Relaxed surfaces of SiGeMo2 (P-6m2)

Miller indices refer to the conventional cell with roughly a = 3.2 Å, c = 7.0 Å. A slab's termination, or an adsorbate's site, needn't be the most stable one. Unless it was free, the lattice is the bulk crystal's, which may come from another functional.

A (10-10) slab (6 Ge, 12 Mo and 6 Si atoms), relaxed in r2SCAN with the first 8 atoms held:
24
Lattice="3.1596 0 0 0 7.0725 0 0 0 29.1735" pbc="T T F"
Si 0 0 12.763
Ge 0 3.536 12.763
Mo 1.58 1.709 13.675
Mo 1.58 5.364 13.675
Si 1.58 0 15.499
Ge 1.58 3.536 15.499
Mo 0 1.709 16.411
Mo 0 5.364 16.411
Ge 0 3.536 7.274
Si 0 0 7.677
Mo 1.58 1.756 8.225
Mo 1.58 5.316 8.225
Si 1.58 0 10.063
Ge 1.58 3.536 10.065
Mo 0 1.709 10.92
Mo 0 5.364 10.92
Si 0 0 18.223
Ge 0 3.536 18.24
Mo 1.58 1.707 19.173
Mo 1.58 5.365 19.173
Si 1.58 0 21.115
Ge 1.58 3.536 21.193
Mo 0 1.695 21.514
Mo 0 5.378 21.514

A (11-20) slab (14 Ge, 28 Mo and 14 Si atoms), relaxed in r2SCAN:
56
Lattice="7.0725 0 0 0 10.9451 0 0 0 24.0587" pbc="T T F"
Ge 3.531 10.495 6.791
Si 7.067 1.218 7.181
Ge 3.531 4.951 7.197
Si 7.067 5.507 7.348
Mo 1.34 3.495 7.616
Mo 5.721 3.495 7.616
Mo 1.327 9.899 7.696
Mo 5.734 9.899 7.696
Ge 3.531 8.298 8.461
Si 7.067 7.94 8.677
Ge 3.531 2.971 8.791
Mo 1.827 6.253 8.823
Mo 5.235 6.253 8.823
Mo 2.02 0.922 8.893
Mo 5.042 0.922 8.893
Si 7.067 2.327 9.443
Si 7.067 10.846 10.2
Mo 1.68 8.995 10.294
Mo 5.382 8.995 10.294
Si 7.067 5.48 10.418
Mo 1.716 3.674 10.542
Mo 5.345 3.674 10.542
Ge 3.531 5.481 10.517
Ge 3.531 10.707 10.585
Mo 1.645 0.852 11.938
Mo 5.417 0.852 11.938
Ge 3.531 8.118 11.919
Si 7.067 8.182 11.885
Ge 3.531 2.646 12.074
Si 7.067 2.709 12.108
Mo 1.645 6.325 12.055
Mo 5.417 6.325 12.055
Ge 3.531 5.235 13.408
Ge 3.531 0.008 13.476
Mo 1.716 9.147 13.451
Mo 5.345 9.147 13.451
Si 7.067 0.008 13.575
Mo 1.68 3.522 13.699
Mo 5.382 3.522 13.699
Si 7.067 5.373 13.793
Si 7.067 7.799 14.55
Mo 2.02 6.394 15.1
Mo 5.042 6.394 15.1
Mo 1.827 0.78 15.169
Mo 5.235 0.78 15.169
Ge 3.531 8.443 15.201
Si 7.067 2.467 15.316
Ge 3.531 2.825 15.531
Mo 1.327 4.427 16.297
Mo 5.734 4.427 16.297
Mo 1.34 8.968 16.376
Mo 5.721 8.968 16.376
Si 7.067 0.034 16.644
Si 7.067 6.691 16.812
Ge 3.531 10.424 16.795
Ge 3.531 5.022 17.202

A (11-23) slab (16 Ge, 32 Mo and 16 Si atoms), relaxed in r2SCAN:
64
Lattice="5.4726 0 0 0 17.0273 0 0 0 25.079" pbc="T T F"
Si 0.177 15.861 7.547
Mo 1.644 5.13 8.123
Mo 4.454 13.662 8.064
Ge 3.153 2.946 8.195
Ge 0.447 11.562 8.335
Si 3.245 15.861 8.386
Mo 1.617 0.711 8.512
Si 0.402 7.313 8.586
Mo 4.412 9.315 8.663
Ge 0.207 2.971 8.835
Ge 2.945 11.565 8.776
Mo 1.741 13.967 8.986
Mo 4.46 5.302 9.104
Mo 4.509 0.734 9.51
Si 2.656 7.005 9.473
Mo 1.719 9.359 9.518
Si 5.366 15.356 9.916
Mo 1.731 4.589 10.383
Mo 4.47 13.071 10.404
Ge 2.591 2.127 10.596
Ge 5.269 10.634 10.741
Mo 4.455 8.177 10.825
Mo 1.767 16.77 10.817
Si 2.589 14.456 11.306
Mo 4.554 3.527 11.416
Si 5.307 5.888 11.355
Mo 1.81 12.077 11.374
Ge 5.396 1.161 11.872
Ge 2.662 9.724 11.883
Mo 1.768 7.287 11.997
Mo 4.479 15.82 12.163
Si 2.893 5.004 12.525
Si 0.157 13.502 12.554
Mo 1.742 2.686 12.916
Mo 4.504 11.219 13.082
Ge 2.66 0.317 13.207
Ge 5.398 8.781 13.196
Mo 4.546 6.428 13.705
Si 2.571 12.617 13.724
Mo 1.818 14.979 13.663
Si 5.325 4.049 13.773
Mo 4.503 1.735 14.262
Ge 2.533 7.872 14.338
Mo 1.718 10.328 14.254
Ge 5.327 16.378 14.483
Mo 1.734 5.435 14.675
Mo 4.467 13.916 14.696
Si 2.63 3.149 15.163
Mo 1.773 0.745 15.569
Mo 4.455 9.146 15.561
Si 5.392 11.501 15.605
Mo 1.724 13.204 15.975
Mo 4.477 4.538 16.092
Ge 2.944 15.535 16.244
Ge 0.209 6.941 16.303
Mo 1.676 9.19 16.416
Si 3.138 11.192 16.493
Mo 4.353 0.767 16.567
Si 0.509 2.645 16.693
Ge 3.183 6.943 16.744
Ge 0.416 15.559 16.884
Mo 1.718 4.843 17.015
Mo 4.38 13.376 16.956
Si 2.913 2.644 17.532
